Relaxed structures from a DFT study of I on S's site in free-standing monolayer 1T-SnS2

They can include metastable forms and reference structures, such as a clean host or a free molecule. Learned potentials proposed many of the starting structures, and made any amorphous part.

A slab (IS71Sn36, net moment 1 μB), relaxed in rev-vdW-DF2:
108
Lattice="22.0974 0 0 -11.0487 19.1369 0 0 0 19" pbc="T T F"
S 5.503 1.049 7.707
S 9.204 1.061 7.68
S 12.894 1.051 7.682
S 16.592 1.059 7.717
S 3.702 4.274 7.678
S 7.385 4.258 7.669
S 11.047 4.253 7.669
S 14.737 4.255 7.68
S 18.39 4.267 7.703
S -1.829 7.428 7.717
S 1.826 7.418 7.713
S 9.211 7.436 7.663
S 12.893 7.44 7.668
S 16.574 7.436 7.68
S 5.53 7.451 7.671
S -3.67 10.635 7.681
S -0.008 10.632 7.69
S 3.685 10.636 7.679
S 7.36 10.635 7.666
S 11.056 10.632 7.663
S 14.73 10.633 7.669
S -5.524 13.825 7.68
S -1.841 13.816 7.683
S 1.84 13.822 7.683
S 5.522 13.818 7.679
S 9.203 13.812 7.671
S 12.895 13.802 7.669
S -7.364 17.037 7.707
S -3.694 17.017 7.689
S 0.005 17.013 7.683
S 3.678 17.018 7.691
S 7.379 17.036 7.713
S 11.04 16.984 7.678
S 1.79 1.094 7.835
S 20.304 1.066 7.833
S 0.023 4.21 7.834
Sn 5.569 3.196 9.171
Sn 9.221 3.19 9.159
Sn 12.882 3.188 9.164
Sn 16.534 3.191 9.19
Sn 1.966 3.268 9.205
Sn 20.143 3.255 9.244
Sn -3.704 6.412 9.189
Sn -0.001 6.403 9.24
Sn 3.712 6.419 9.176
Sn 7.381 6.387 9.154
Sn 11.052 6.38 9.154
Sn 14.723 6.384 9.164
Sn -5.527 9.577 9.164
Sn -1.842 9.578 9.18
Sn 1.844 9.579 9.178
Sn 5.531 9.58 9.159
Sn 9.211 9.567 9.152
Sn 12.891 9.565 9.154
Sn -7.36 12.746 9.159
Sn 7.36 12.747 9.159
Sn 11.05 12.741 9.155
Sn -3.68 12.759 9.166
Sn 0 12.761 9.171
Sn 3.681 12.759 9.164
Sn -5.518 15.941 9.175
Sn -1.839 15.946 9.171
Sn 1.839 15.946 9.171
Sn 5.516 15.94 9.178
Sn 9.187 15.902 9.176
Sn 12.907 15.906 9.171
Sn 11.043 18.99 9.204
Sn -7.346 19.126 9.231
Sn -3.674 19.135 9.175
Sn 0.001 19.134 9.166
Sn 3.674 19.132 9.181
Sn 7.345 19.125 9.24
S 5.544 5.335 10.648
S 9.212 5.318 10.64
S 12.886 5.326 10.647
S 7.366 8.504 10.64
S 11.056 8.502 10.639
S 14.722 8.504 10.647
S 5.524 11.695 10.649
S 9.209 11.695 10.64
S 12.891 11.69 10.64
S 11.042 14.858 10.648
S 3.722 2.14 10.697
S 7.389 2.125 10.658
S 11.04 2.121 10.651
S 14.716 2.122 10.667
S 18.337 2.119 10.723
S 1.89 5.347 10.7
S 16.559 5.324 10.661
S -1.875 5.386 10.722
S -3.687 8.521 10.667
S -0.003 8.522 10.69
S 3.705 8.519 10.663
S -5.524 11.705 10.651
S -1.842 11.702 10.659
S 1.845 11.709 10.659
S -7.353 14.865 10.658
S -3.686 14.878 10.658
S 0.004 14.882 10.658
S 3.673 14.874 10.659
S 7.365 14.858 10.663
S -9.2 18.034 10.697
S 9.204 18.016 10.7
S -5.509 18.065 10.683
S -1.838 18.08 10.658
S 1.835 18.071 10.66
S 5.508 18.068 10.69
I 0.026 2.112 11.337

A slab (IS71Sn36, charge -1), relaxed in r2SCAN+rVV10:
108
Lattice="21.931 0 0 -10.9655 18.9928 0 0 0 19" pbc="T T F"
S 5.466 1.033 7.719
S 12.791 1.036 7.697
S 16.457 1.05 7.727
S 9.134 1.054 7.7
S 7.339 4.231 7.69
S 10.961 4.223 7.692
S 14.635 4.224 7.707
S 18.238 4.244 7.729
S 3.679 4.251 7.693
S -1.817 7.38 7.732
S 1.816 7.366 7.732
S 5.492 7.397 7.694
S 9.145 7.375 7.689
S 12.8 7.382 7.695
S 16.454 7.372 7.708
S -3.638 10.563 7.699
S -0.014 10.562 7.705
S 3.664 10.562 7.698
S 7.303 10.556 7.689
S 10.979 10.551 7.688
S 14.617 10.554 7.692
S -5.482 13.72 7.7
S -1.83 13.711 7.701
S 1.824 13.718 7.699
S 5.477 13.703 7.696
S 9.133 13.702 7.691
S 12.8 13.686 7.688
S 10.953 16.847 7.689
S -7.299 16.908 7.718
S -3.67 16.891 7.707
S 0.003 16.887 7.7
S 3.638 16.889 7.701
S 7.322 16.902 7.726
S 20.14 1.001 7.818
S 1.785 1.079 7.839
S 0.065 4.218 7.821
Sn 7.315 0 9.174
Sn 10.966 -0.002 9.166
Sn 5.522 3.174 9.17
Sn 9.15 3.166 9.163
Sn 12.79 3.162 9.166
Sn 16.424 3.161 9.198
Sn 1.942 3.251 9.186
Sn 7.325 6.338 9.161
Sn 10.973 6.33 9.162
Sn 14.622 6.331 9.174
Sn -3.663 6.355 9.2
Sn -0.002 6.351 9.237
Sn 3.682 6.372 9.18
Sn -5.482 9.501 9.168
Sn -1.826 9.503 9.178
Sn 1.83 9.507 9.177
Sn 5.489 9.507 9.165
Sn 9.143 9.494 9.159
Sn 12.798 9.49 9.162
Sn 10.967 12.646 9.159
Sn -7.305 12.65 9.162
Sn -3.653 12.662 9.167
Sn 0 12.664 9.169
Sn 3.652 12.664 9.164
Sn 7.304 12.651 9.163
Sn -5.481 15.823 9.174
Sn -1.828 15.827 9.171
Sn 1.825 15.826 9.167
Sn 5.475 15.82 9.173
Sn 9.116 15.785 9.175
Sn 12.806 15.789 9.167
Sn 10.949 18.849 9.187
Sn -7.298 18.986 9.222
Sn 3.65 18.989 9.174
Sn 7.291 18.984 9.231
Sn 20.009 3.219 9.258
S 7.336 2.109 10.64
S 10.95 2.102 10.635
S 14.603 2.102 10.647
S 5.506 5.305 10.635
S 9.145 5.278 10.628
S 12.789 5.29 10.636
S 7.311 8.438 10.628
S 10.977 8.435 10.628
S 14.606 8.437 10.636
S -3.657 8.46 10.65
S -5.483 11.625 10.636
S -1.828 11.616 10.64
S 1.833 11.629 10.64
S 5.483 11.608 10.633
S 9.141 11.609 10.626
S 12.795 11.6 10.627
S -7.297 14.75 10.639
S 7.315 14.737 10.646
S 10.951 14.737 10.631
S -3.664 14.765 10.64
S 0.006 14.769 10.638
S 3.639 14.757 10.638
S -1.826 17.949 10.639
S 1.82 17.934 10.638
S 3.69 2.12 10.67
S 18.152 2.063 10.721
S 1.883 5.313 10.68
S 16.435 5.283 10.654
S -1.849 5.404 10.722
S -0.002 8.461 10.668
S 3.688 8.456 10.65
S -9.13 17.903 10.67
S -5.471 17.931 10.661
S 5.464 17.93 10.663
S 9.132 17.872 10.677
I 0.075 2.07 11.312

A slab (IS71Sn36, charge -1), relaxed in rev-vdW-DF2:
108
Lattice="22.0974 0 0 -11.0487 19.1369 0 0 0 19" pbc="T T F"
S 5.508 1.037 7.696
S 12.891 1.041 7.682
S 9.206 1.06 7.679
S 16.584 1.057 7.714
S 3.703 4.282 7.666
S 7.397 4.262 7.664
S 11.044 4.254 7.671
S 14.747 4.256 7.687
S 18.374 4.276 7.711
S -1.83 7.435 7.714
S 1.826 7.417 7.71
S 9.214 7.429 7.662
S 12.897 7.438 7.671
S 16.578 7.426 7.687
S 5.532 7.454 7.668
S -3.663 10.642 7.68
S -0.017 10.642 7.687
S 3.692 10.643 7.678
S 7.355 10.638 7.665
S 11.063 10.632 7.662
S 14.728 10.635 7.669
S -5.523 13.824 7.678
S -1.842 13.813 7.683
S 1.839 13.823 7.682
S 5.519 13.808 7.679
S 9.201 13.809 7.669
S 12.897 13.789 7.662
S -7.351 17.039 7.695
S -3.698 17.02 7.686
S 0.007 17.016 7.684
S 3.665 17.02 7.688
S 7.38 17.036 7.711
S 11.033 16.979 7.667
S 20.293 1.015 7.806
S 1.795 1.09 7.819
S 0.059 4.244 7.807
Sn 7.372 0 9.172
Sn 11.05 -0.002 9.168
Sn 5.565 3.198 9.162
Sn 9.22 3.19 9.159
Sn 12.886 3.187 9.169
Sn 16.545 3.187 9.199
Sn 1.96 3.275 9.185
Sn -3.694 6.405 9.198
Sn -0.003 6.4 9.239
Sn 3.71 6.42 9.173
Sn 7.38 6.386 9.153
Sn 11.055 6.378 9.157
Sn 14.73 6.38 9.172
Sn -5.524 9.573 9.167
Sn -1.841 9.575 9.179
Sn 1.843 9.578 9.177
Sn 5.53 9.58 9.16
Sn 9.211 9.566 9.153
Sn 12.894 9.563 9.157
Sn -7.36 12.746 9.158
Sn 7.359 12.747 9.16
Sn 11.05 12.742 9.152
Sn -3.681 12.758 9.167
Sn 0 12.76 9.171
Sn 3.68 12.76 9.166
Sn -5.521 15.943 9.171
Sn -1.841 15.947 9.171
Sn 1.839 15.946 9.172
Sn 5.517 15.942 9.178
Sn 9.185 15.904 9.175
Sn 12.904 15.908 9.16
Sn 11.034 18.991 9.185
Sn -7.351 19.128 9.22
Sn 3.678 19.133 9.181
Sn 7.346 19.129 9.238
Sn 20.157 3.246 9.261
S 5.547 5.346 10.646
S 9.212 5.318 10.641
S 7.364 8.5 10.64
S 11.06 8.499 10.641
S 9.211 11.699 10.64
S 12.891 11.689 10.64
S 11.035 14.849 10.645
S 3.715 2.136 10.686
S 7.391 2.125 10.655
S 11.029 2.118 10.655
S 14.717 2.119 10.671
S 18.292 2.084 10.742
S 1.898 5.349 10.696
S 12.885 5.335 10.654
S 16.558 5.325 10.673
S -1.867 5.444 10.742
S -3.684 8.522 10.669
S -0.005 8.522 10.689
S 3.718 8.516 10.666
S 14.713 8.501 10.653
S -5.527 11.716 10.653
S -1.842 11.703 10.66
S 1.847 11.718 10.66
S 5.525 11.694 10.651
S 7.374 14.848 10.666
S -7.353 14.862 10.653
S -3.695 14.877 10.658
S 0.008 14.88 10.659
S 3.666 14.868 10.661
S -9.199 18.041 10.685
S 9.207 18.008 10.697
S -5.512 18.067 10.678
S -1.841 18.087 10.659
S 1.834 18.07 10.662
S 5.508 18.069 10.689
I 0.069 2.087 11.338
